Relaxed structures: I4/mmm Y2BiO2(103) on Fm-3m HfN(100)

3 cells of Y2BiO2(103) on 10 of HfN(100), with [3-1-1] along [010]; the film is strained by +0.6% and −1.1% in the plane and +0.5% along its normal. The learned potential PET-MAD placed the film on the substrate, for up to three pairs of terminations. DFT then relaxed up to 6 Å on each side of the interface, with the rest of the substrate held and the rest of the film rigid, and the same atoms of each slab alone.

The interface (12 Bi, 60 Hf, 60 N, 24 O and 24 Y atoms), relaxed in r2SCAN+rVV10:
180
Lattice="-6.3839 6.3839 0 -9.5759 -6.3839 0 0 0 38.4" pbc="T T F"
N -12.761 -3.192 7.271
N -9.569 -3.192 7.271
N -6.377 -3.192 7.271
N -15.953 0 7.271
N -12.761 0 7.271
N -9.569 0 7.271
N -6.377 0 7.271
N -3.185 0 7.271
N -9.569 3.192 7.271
N -6.377 3.192 7.271
Hf -11.167 -4.788 7.472
Hf -7.975 -4.788 7.472
Hf -14.359 -1.596 7.472
Hf -11.167 -1.596 7.472
Hf -7.975 -1.596 7.472
Hf -4.783 -1.596 7.472
Hf -11.167 1.596 7.472
Hf -7.975 1.596 7.472
Hf -4.783 1.596 7.472
Hf -7.975 4.788 7.472
N -11.168 -4.788 9.61
N -7.976 -4.788 9.61
Hf -9.574 -3.193 9.631
Hf -6.382 -3.193 9.631
N -14.36 -1.597 9.61
N -11.168 -1.597 9.61
N -7.976 -1.597 9.61
N -4.784 -1.597 9.61
Hf -12.766 -0.001 9.631
Hf -9.574 -0.001 9.631
Hf -6.382 -0.001 9.631
Hf -3.19 -0.001 9.631
N -11.168 1.595 9.61
N -7.976 1.595 9.61
N -4.784 1.595 9.61
Hf -9.574 3.191 9.631
Hf -6.382 3.191 9.631
Hf -3.19 3.191 9.631
N -7.976 4.787 9.61
Hf -6.382 6.383 9.631
Hf -7.98 -4.788 11.883
N -9.576 -3.192 11.883
N -6.384 -3.192 11.883
Hf -11.172 -1.596 11.883
Hf -7.98 -1.596 11.883
Hf -4.788 -1.596 11.883
N -12.768 0 11.883
N -9.576 0 11.883
N -6.384 0 11.883
N -3.192 0 11.883
N 0 0 11.883
Hf -11.172 1.596 11.883
Hf -7.98 1.596 11.883
Hf -4.788 1.596 11.883
Hf -1.596 1.596 11.883
N -9.576 3.192 11.883
N -6.384 3.192 11.883
N -3.192 3.192 11.883
Hf -7.98 4.788 11.883
Hf -4.788 4.788 11.883
N -7.976 -4.777 14.091
N -11.164 -1.595 14.062
N -7.981 -1.602 14.095
N -4.784 -1.593 14.087
N -11.18 1.602 14.083
N -7.976 1.599 14.071
N -4.79 1.601 14.072
N -1.593 1.591 14.089
N -7.983 4.794 14.093
N -4.792 4.789 14.068
Hf -12.764 -3.185 14.155
Hf -9.577 -3.188 14.181
Hf -6.376 -3.188 14.178
Hf -12.76 -0.001 14.173
Hf -9.575 0.005 14.159
Hf -6.395 -0.003 14.172
Hf -3.187 -0.004 14.18
Hf -0.001 0 14.163
Hf -9.577 3.196 14.175
Hf -6.39 3.204 14.166
Hf -14.357 -1.584 16.342
Hf -11.174 -1.582 16.317
Hf -7.998 1.607 16.347
Hf -4.807 1.601 16.342
Hf -11.166 -4.772 16.369
Hf -7.968 -4.802 16.364
Hf -7.967 -1.585 16.379
Hf -4.808 -1.602 16.367
Hf -11.126 1.621 16.366
Hf -7.955 4.777 16.363
N -9.573 -6.377 16.471
N -9.568 -3.187 16.453
N -6.386 -3.205 16.492
N -12.749 0.017 16.455
N -9.568 0.001 16.52
N -6.386 0.006 16.467
N -3.196 0.001 16.46
N -9.565 3.225 16.512
N -6.383 3.201 16.479
N -3.193 3.19 16.471
N -11.179 -1.61 18.495
Hf -3.199 0.039 18.548
N -8.003 1.635 18.488
N -4.794 1.578 18.548
N -7.982 -4.815 18.616
Hf -9.615 -3.137 18.568
N -14.355 -1.56 18.552
N -4.82 -1.577 18.619
Hf -12.685 -0.045 18.577
N -11.173 -4.761 18.735
Hf -6.374 -3.256 18.747
Hf -15.923 0.001 18.741
Hf -6.411 0.012 18.663
N -11.126 1.619 18.652
Hf -6.333 3.144 18.68
Hf -3.233 3.198 18.678
N -7.928 4.808 18.714
N -7.973 -1.635 18.758
Hf -9.56 0.038 18.772
Hf -9.544 3.253 18.794
O -9.637 -6.294 20.808
O -6.517 -3.796 20.782
O -9.684 3.989 20.809
Bi -7.404 1.261 21.464
Y -10.985 -4.49 21.587
Bi -10.927 -0.792 21.56
Bi -4.492 3.303 21.558
Y -7.686 4.699 21.603
Y -7.786 -2.094 21.657
Y -14.082 0.741 21.69
Y -4.54 -0.266 21.805
Y -10.943 2.595 21.923
O -8.914 -3.942 22.23
O -2.443 0.076 22.284
O -5.678 -1.964 22.46
O -11.223 -4.01 23.733
O -8.046 -1.823 23.803
O -4.762 0.205 23.893
Bi -5.941 5.605 24.434
Y -9.194 -3.581 24.512
Y -12.408 -2.22 24.535
Bi -12.498 1.281 24.536
Bi -9.062 3.475 24.485
Y -5.991 -1.505 24.649
Y -9.204 -0.052 24.56
Y -2.717 0.625 24.586
Y -5.967 2.014 24.552
O -10.35 -1.831 25.251
O -7.136 0.282 25.282
O -3.912 2.394 25.284
O -12.678 -1.757 26.73
O -9.486 0.371 26.73
O -6.295 2.499 26.73
Y -13.832 -0.003 27.421
Y -10.64 2.125 27.421
Y -7.448 4.253 27.421
Bi -10.614 -4.966 27.488
Bi -7.422 -2.838 27.488
Y -10.611 -1.402 27.461
Bi -4.23 -0.71 27.488
Y -7.42 0.726 27.461
Y -4.228 2.854 27.461
O -11.778 0.37 28.163
O -8.586 2.498 28.163
O -5.394 4.626 28.163
O -14.035 0.309 29.655
O -10.843 2.437 29.655
O -7.651 4.565 29.655
Y -11.975 0.677 30.304
Y -8.783 2.805 30.304
Y -5.591 4.933 30.304
Bi -11.917 -2.917 30.389
Bi -8.725 -0.789 30.389
Bi -5.533 1.339 30.389
Y -8.777 -4.385 30.478
Y -5.585 -2.257 30.478
Y -2.393 -0.129 30.478
O -6.723 -4.006 31.18
O -3.53 -1.878 31.18
O -0.339 0.25 31.18

The strained slab of I4/mmm Y2BiO2(103) alone (12 Bi, 24 O and 24 Y atoms), relaxed in r2SCAN+rVV10:
60
Lattice="-6.3839 6.3839 0 -9.5759 -6.3839 0 0 0 24" pbc="T T F"
O -9.86 -6.012 6.796
O -6.67 -3.898 6.795
O -3.474 -1.756 6.79
Bi -10.948 -0.725 7.525
Y -14.19 0.743 7.475
Bi -7.894 1.315 7.526
Y -10.997 2.875 7.463
Bi -4.671 3.475 7.541
Y -7.806 5.007 7.467
Y -11.001 -4.295 7.67
Y -7.809 -2.182 7.676
Y -4.619 -0.042 7.668
O -8.934 -3.954 8.333
O -5.74 -1.816 8.324
O -2.55 0.315 8.323
O -11.225 -3.952 9.816
O -8.023 -1.84 9.829
O -4.839 0.299 9.817
Y -9.181 -3.565 10.548
Y -12.396 -2.178 10.531
Y -5.984 -1.438 10.543
Y -9.198 -0.058 10.53
Y -2.798 0.695 10.54
Bi -12.391 1.395 10.493
Y -6.012 2.074 10.53
Bi -9.215 3.512 10.49
Bi -6.018 5.655 10.501
O -10.331 -1.823 11.288
O -7.133 0.304 11.289
O -3.946 2.437 11.286
O -12.66 -1.756 12.73
O -9.468 0.372 12.73
O -6.276 2.5 12.73
Y -13.814 -0.001 13.422
Y -10.622 2.127 13.422
Y -7.43 4.254 13.422
Bi -10.596 -4.965 13.488
Bi -7.404 -2.837 13.488
Y -10.593 -1.401 13.461
Bi -4.212 -0.709 13.488
Y -7.401 0.727 13.461
Y -4.209 2.855 13.461
O -11.76 0.372 14.164
O -8.568 2.5 14.164
O -5.376 4.628 14.164
O -14.016 0.31 15.656
O -10.824 2.438 15.656
O -7.633 4.566 15.656
Y -11.957 0.678 16.305
Y -8.765 2.806 16.305
Y -5.573 4.934 16.305
Bi -11.898 -2.915 16.39
Bi -8.706 -0.787 16.39
Bi -5.514 1.341 16.39
Y -8.758 -4.383 16.479
Y -5.566 -2.256 16.479
Y -2.374 -0.127 16.479
O -6.704 -4.005 17.181
O -3.512 -1.877 17.181
O -0.32 0.251 17.181
